Relaxed crystal structures

ScAl3O6 (Cm), relaxed in r2SCAN:
{"group": "Cm", "cell": {"a": 12.173, "b": 3.015, "c": 5.749, "beta": 103.05}, "sites": [["Al", "2a", 0.089, 0, 0.792], ["Al", "2a", 0.9071, 0, 0.203], ["Sc", "2a", 0.1582, 0.5, 0.3207], ["Al", "2a", 0.8488, 0.5, 0.6921], ["O", "2a", 0.1636, 0, 0.0903], ["O", "2a", 0.8492, 0, 0.8926], ["O", "2a", 0.182, 0, 0.5922], ["O", "2a", 0.837, 0, 0.4469], ["O", "2a", 0.9846, 0.5, 0.25], ["O", "2a", 0.0095, 0.5, 0.7425]]}

ScAlO3 (Pnma), relaxed in r2SCAN:
{"group": "Pnma", "cell": {"a": 5.845, "b": 3.115, "c": 12.311}, "sites": [["Sc", "4c", 0.8509, 0.25, 0.9041], ["Al", "4c", 0.6373, 0.25, 0.1603], ["O", "4c", 0.3718, 0.25, 0.0934], ["O", "4c", 0.8913, 0.25, 0.0804], ["O", "4c", 0.8588, 0.25, 0.7326]]}
